Relaxed structures: AgMg(110) on HfO2(210) (polar orthorhombic hafnia structure)

The metal film is strained to fit the substrate, and the learned potential PET-MAD placed it. DFT then relaxed the substrate's upper half and the film's two nearest planes, with the rest of the film rigid.

The strained film alone (28 Ag and 28 Mg atoms), relaxed in r2SCAN+rVV10:
56
Lattice="0 5.0449 0 -22.6341 0 0 0 0 28.6624" pbc="T T F"
Mg -12.355 0.546 15.834
Mg -7.877 3.126 16.108
Mg -17.435 3.197 16.136
Mg -14.22 3.161 16.128
Mg -4.561 3.219 16.129
Mg -20.686 3.259 16.135
Mg -1.299 3.262 16.116
Ag -15.771 0.624 16.223
Ag -9.376 0.565 16.236
Ag -6.175 0.634 16.24
Ag -19.042 0.692 16.241
Ag -22.309 0.751 16.24
Ag -2.921 0.768 16.231
Ag -10.952 3.06 16.262
Ag -22.308 3.312 18.425
Ag -19.031 3.348 18.416
Ag -2.911 3.342 18.433
Ag -6.167 3.425 18.414
Mg -20.672 0.812 18.466
Mg -4.528 0.837 18.465
Mg -1.289 0.803 18.473
Mg -17.421 0.851 18.465
Mg -14.179 0.911 18.45
Mg -7.745 0.935 18.48
Mg -10.959 1.01 18.49
Ag -15.792 3.413 18.463
Ag -12.614 3.538 18.463
Ag -9.335 3.553 18.497
Ag -22.294 0.831 20.767
Ag -19.061 0.831 20.767
Ag -15.827 0.831 20.767
Ag -12.594 0.831 20.767
Ag -9.36 0.831 20.767
Ag -6.127 0.831 20.767
Ag -2.893 0.831 20.767
Mg -20.677 3.353 20.767
Mg -17.444 3.353 20.767
Mg -14.21 3.353 20.767
Mg -10.977 3.353 20.767
Mg -7.743 3.353 20.767
Mg -4.51 3.353 20.767
Mg -1.277 3.353 20.767
Mg -20.677 0.831 23.092
Mg -17.444 0.831 23.092
Mg -14.21 0.831 23.092
Mg -10.977 0.831 23.092
Mg -7.743 0.831 23.092
Mg -4.51 0.831 23.092
Mg -1.277 0.831 23.092
Ag -22.294 3.353 23.092
Ag -19.061 3.353 23.092
Ag -15.827 3.353 23.092
Ag -12.594 3.353 23.092
Ag -9.36 3.353 23.092
Ag -6.127 3.353 23.092
Ag -2.893 3.353 23.092

The substrate's slab alone (32 Hf and 64 O atoms), relaxed in r2SCAN+rVV10:
96
Lattice="0 5.0449 0 -22.6341 0 0 0 0 28.6624" pbc="T T F"
O -12.435 0.884 5.508
O -1.118 0.884 5.508
O -18.234 1.157 5.5
O -6.917 1.157 5.5
Hf -16.693 0.134 6.146
Hf -5.376 0.134 6.146
O -15.107 1.349 6.277
O -3.789 1.349 6.277
Hf -22.422 2.067 6.303
Hf -11.105 2.067 6.303
O -20.806 0.938 6.467
O -9.489 0.938 6.467
O -14.992 3.916 6.505
O -3.675 3.916 6.505
O -20.796 3.449 6.583
O -9.479 3.449 6.583
Hf -19.159 2.287 6.874
Hf -7.842 2.287 6.874
O -17.449 3.438 6.861
O -6.132 3.438 6.861
Hf -13.508 0.112 7.008
Hf -2.191 0.112 7.008
O -12.268 3.43 7.223
O -0.951 3.43 7.223
Hf -15.618 2.605 7.928
Hf -4.301 2.605 7.928
O -16.953 0.897 7.959
O -5.636 0.897 7.959
O -11.587 0.979 8.012
O -0.269 0.979 8.012
Hf -21.048 4.888 8.193
Hf -9.731 4.888 8.193
O -19.462 1.214 8.583
O -8.145 1.214 8.583
O -14.121 1.268 8.686
O -2.804 1.268 8.686
O -19.382 3.75 8.79
O -8.065 3.75 8.79
O -14.081 3.77 8.994
O -2.764 3.77 8.994
Hf -12.394 2.526 9.221
Hf -1.077 2.526 9.221
O -21.829 3.243 9.258
O -10.512 3.243 9.258
Hf -17.895 0.004 9.523
Hf -6.578 0.004 9.523
O -16.786 3.215 9.529
O -5.469 3.215 9.529
O -21.295 0.719 10.227
O -9.978 0.719 10.227
Hf -20.141 2.461 10.269
Hf -8.824 2.461 10.269
Hf -14.255 0.076 10.544
Hf -2.938 0.076 10.544
O -16.172 0.732 10.54
O -4.855 0.732 10.54
O -12.593 1.29 10.828
O -1.276 1.29 10.828
O -18.631 1.208 11.026
O -7.314 1.208 11.026
O -12.571 3.833 11.115
O -1.254 3.833 11.115
O -18.556 3.716 11.227
O -7.239 3.716 11.227
Hf -16.948 2.382 11.606
Hf -5.631 2.382 11.606
O -21.064 3.425 11.828
O -9.746 3.425 11.828
O -15.096 3.546 11.771
O -3.779 3.546 11.771
Hf -22.388 0.096 11.896
Hf -11.071 0.096 11.896
O -14.431 0.966 12.557
O -3.114 0.966 12.557
Hf -13.189 2.673 12.795
Hf -1.872 2.673 12.795
O -20.567 0.923 12.906
O -9.25 0.923 12.906
Hf -18.841 4.811 12.918
Hf -7.524 4.81 12.918
O -17.217 0.946 13.217
O -5.9 0.946 13.217
O -11.709 1.417 13.306
O -0.392 1.417 13.306
O -17.191 3.48 13.33
O -5.874 3.48 13.33
O -11.574 3.894 13.53
O -0.257 3.894 13.53
Hf -15.583 4.628 13.467
Hf -4.266 4.628 13.467
Hf -21.313 2.667 13.642
Hf -9.996 2.667 13.642
O -14.25 3.461 14.286
O -2.933 3.461 14.286
O -19.778 3.691 14.293
O -8.461 3.691 14.293

The strained film alone (28 Ag and 28 Mg atoms), relaxed in r2SCAN+rVV10:
56
Lattice="0 5.0449 0 -22.6341 0 0 0 0 28.6624" pbc="T T F"
Mg -21.618 0.585 16.52
Mg -18.385 0.585 16.52
Mg -15.151 0.585 16.52
Mg -11.918 0.585 16.52
Mg -8.684 0.585 16.52
Mg -5.451 0.585 16.52
Mg -2.217 0.585 16.52
Ag -20 3.108 16.618
Ag -16.767 3.108 16.618
Ag -13.534 3.108 16.618
Ag -10.3 3.108 16.618
Ag -7.067 3.108 16.618
Ag -3.833 3.108 16.618
Ag -0.6 3.108 16.618
Ag -20.003 0.578 18.838
Ag -16.769 0.578 18.838
Ag -13.536 0.578 18.838
Ag -10.303 0.578 18.838
Ag -7.069 0.578 18.838
Ag -3.836 0.578 18.838
Ag -0.602 0.578 18.838
Mg -21.617 3.102 18.873
Mg -18.384 3.102 18.873
Mg -15.151 3.102 18.873
Mg -11.917 3.102 18.873
Mg -8.684 3.102 18.873
Mg -5.45 3.102 18.873
Mg -2.217 3.102 18.873
Mg -21.618 0.582 21.186
Mg -18.384 0.582 21.186
Mg -15.151 0.582 21.186
Mg -11.918 0.582 21.186
Mg -8.684 0.582 21.186
Mg -5.451 0.582 21.186
Mg -2.217 0.582 21.186
Ag -20.001 3.104 21.187
Ag -16.768 3.104 21.187
Ag -13.534 3.104 21.187
Ag -10.301 3.104 21.187
Ag -7.067 3.104 21.187
Ag -3.834 3.104 21.187
Ag -0.601 3.104 21.187
Ag -20.001 0.582 23.511
Ag -16.768 0.582 23.511
Ag -13.534 0.582 23.511
Ag -10.301 0.582 23.511
Ag -7.067 0.582 23.511
Ag -3.834 0.582 23.511
Ag -0.601 0.582 23.511
Mg -21.618 3.104 23.511
Mg -18.384 3.104 23.511
Mg -15.151 3.104 23.511
Mg -11.918 3.104 23.511
Mg -8.684 3.104 23.511
Mg -5.451 3.104 23.511
Mg -2.217 3.104 23.511
